Relaxed structures: P4/mmm SrNb4O6(001) on Fm-3m MgO(100)

1 cell of SrNb4O6(001) on 2 of MgO(100), with [010] along [001]; the film is strained by +0.5% and +0.5% in the plane and −0.1% along its normal. The learned potential PET-MAD placed the film on the substrate, for up to three pairs of terminations. DFT then relaxed up to 6 Å on each side of the interface, with the rest of the substrate held and the rest of the film rigid, and the same atoms of each slab alone.

The interface (18 Mg, 8 Nb, 30 O and 2 Sr atoms), relaxed in r2SCAN+rVV10:
58
Lattice="2.9591 2.9591 0 -2.9591 2.9591 0 0 0 48" pbc="T T F"
O 1.477 1.479 7.387
Mg -0.003 2.959 7.403
Mg 2.956 2.959 7.403
O 1.477 4.438 7.387
Mg 1.477 1.479 9.492
O -0.003 2.958 9.51
O 2.956 2.959 9.51
Mg 1.477 4.439 9.492
O 1.478 1.479 11.604
Mg -0.002 2.959 11.586
Mg 2.957 2.959 11.586
O 1.478 4.438 11.604
O 0 0 13.686
Mg -1.48 1.48 13.686
Mg 1.48 1.48 13.686
O 0 2.959 13.686
Mg 0 0 15.779
O -1.48 1.48 15.779
O 1.48 1.48 15.779
Mg 0 2.959 15.779
O 0 0 17.871
Mg -1.48 1.48 17.871
Mg 1.48 1.48 17.871
O 0 2.959 17.871
Mg 0 0 19.971
O -1.48 1.479 19.968
O 1.479 1.48 19.972
Mg 0 2.959 19.971
Mg 1.479 1.479 22.055
O -0.001 2.959 22.074
O 2.958 2.959 22.074
Mg 1.479 4.439 22.08
O 1.479 4.438 24.094
Mg -0.001 2.959 24.195
Mg 2.958 2.959 24.195
O 1.478 1.479 24.287
O -0.002 2.959 26.361
O 2.957 2.959 26.361
Nb 1.478 1.479 26.505
Nb -0.002 2.96 28.428
Nb 2.957 2.959 28.428
O 1.478 4.438 28.532
Nb 1.476 1.479 30.567
O -0.002 2.959 30.573
O 2.957 2.958 30.573
O 1.476 4.438 32.601
Nb -0.003 0.004 32.688
Nb -0.001 2.958 32.688
Nb 1.478 1.48 34.63
O -0.001 0 34.808
O -0.002 2.958 34.81
Sr -1.445 1.497 36.509
O 1.446 1.463 36.744
O -2.927 2.975 38.67
O 0.079 3.039 38.691
Nb -1.408 4.497 38.682
Sr -1.299 1.617 40.27
O 1.338 1.378 40.61

The strained slab of P4/mmm SrNb4O6(001) alone (8 Nb, 12 O and 2 Sr atoms), relaxed in r2SCAN+rVV10:
22
Lattice="2.9591 2.9591 0 -2.9591 2.9591 0 0 0 28" pbc="T T F"
O -2.952 2.957 6.909
O 0.007 2.957 6.91
Nb -1.472 4.437 7.017
Nb -2.952 2.956 8.936
Nb 0.008 2.956 8.937
O -1.472 1.477 9.068
O -2.953 2.956 11.103
O 0.006 2.957 11.104
Nb -1.474 4.436 11.096
O -1.473 1.476 13.127
Nb -2.953 2.961 13.214
Nb 0.009 2.955 13.214
Nb -1.471 4.436 15.156
O -2.95 2.957 15.334
O 0.008 2.956 15.336
Sr -1.435 1.495 17.035
O 1.455 1.461 17.27
O -2.917 2.973 19.196
O 0.088 3.037 19.216
Nb -1.398 4.495 19.208
Sr -1.289 1.614 20.796
O 1.348 1.375 21.136

The interface (18 Mg, 8 Nb, 30 O and 2 Sr atoms), relaxed in r2SCAN+rVV10:
58
Lattice="2.9591 2.9591 0 -2.9591 2.9591 0 0 0 48" pbc="T T F"
O 1.477 1.479 7.27
Mg -0.003 2.959 7.286
Mg 2.956 2.959 7.286
O 1.477 4.438 7.27
Mg 1.477 1.479 9.374
O -0.003 2.958 9.393
O 2.956 2.959 9.393
Mg 1.477 4.439 9.374
O 1.478 1.479 11.486
Mg -0.002 2.959 11.469
Mg 2.957 2.959 11.469
O 1.478 4.438 11.486
O 0 0 13.569
Mg -1.48 1.48 13.569
Mg 1.48 1.48 13.569
O 0 2.959 13.569
Mg 0 0 15.661
O -1.48 1.48 15.661
O 1.48 1.48 15.661
Mg 0 2.959 15.661
O 0 0 17.753
Mg -1.48 1.48 17.753
Mg 1.48 1.48 17.753
O 0 2.959 17.753
Mg 0.002 2.957 19.843
Mg -0.001 0.001 19.866
O -1.48 1.481 19.855
O -1.477 4.437 19.856
O 0.007 2.953 21.933
O -0.004 0.005 21.965
Mg -1.484 1.485 21.968
Mg -1.47 4.431 21.965
Mg 0.026 2.934 23.892
O -1.497 1.499 24.1
O -1.453 4.415 24.165
Mg -0.03 0.033 24.35
O -0.175 0.183 26.457
Sr -0.564 3.536 26.776
Nb -0.429 0.442 28.391
O -1.839 1.851 28.407
O 1.036 1.934 28.364
O -0.312 0.321 30.297
Sr -0.351 3.324 30.566
O -1.802 1.818 32.241
O 1.154 1.818 32.244
Nb -0.325 0.337 32.422
Nb -1.803 1.815 34.364
Nb 1.154 1.821 34.364
O -0.326 3.296 34.456
Nb -0.324 0.336 36.49
O -1.803 1.817 36.489
O 1.156 1.815 36.49
O -0.324 3.294 38.518
Nb -1.798 1.811 38.682
Nb 1.151 1.813 38.683
Nb -0.32 0.344 40.588
O -1.802 1.817 40.713
O 1.155 1.817 40.715

The strained slab of P4/mmm SrNb4O6(001) alone (8 Nb, 12 O and 2 Sr atoms), relaxed in r2SCAN+rVV10:
22
Lattice="2.9591 2.9591 0 -2.9591 2.9591 0 0 0 28" pbc="T T F"
O -0.449 0.459 6.877
Sr -0.162 3.138 7.198
Nb -0.245 0.261 8.791
O 1.243 1.73 8.774
O -1.783 1.799 8.802
O -0.353 0.365 10.72
Sr -0.304 3.285 10.984
O -1.81 1.83 12.661
O 1.146 1.83 12.664
Nb -0.333 0.349 12.843
Nb -1.811 1.828 14.784
Nb 1.146 1.833 14.785
O -0.334 3.308 14.877
Nb -0.332 0.348 16.91
O -1.811 1.829 16.91
O 1.148 1.827 16.91
O -0.332 3.306 18.939
Nb -1.806 1.823 19.102
Nb 1.143 1.825 19.104
Nb -0.328 0.356 21.008
O -1.81 1.829 21.134
O 1.147 1.829 21.135
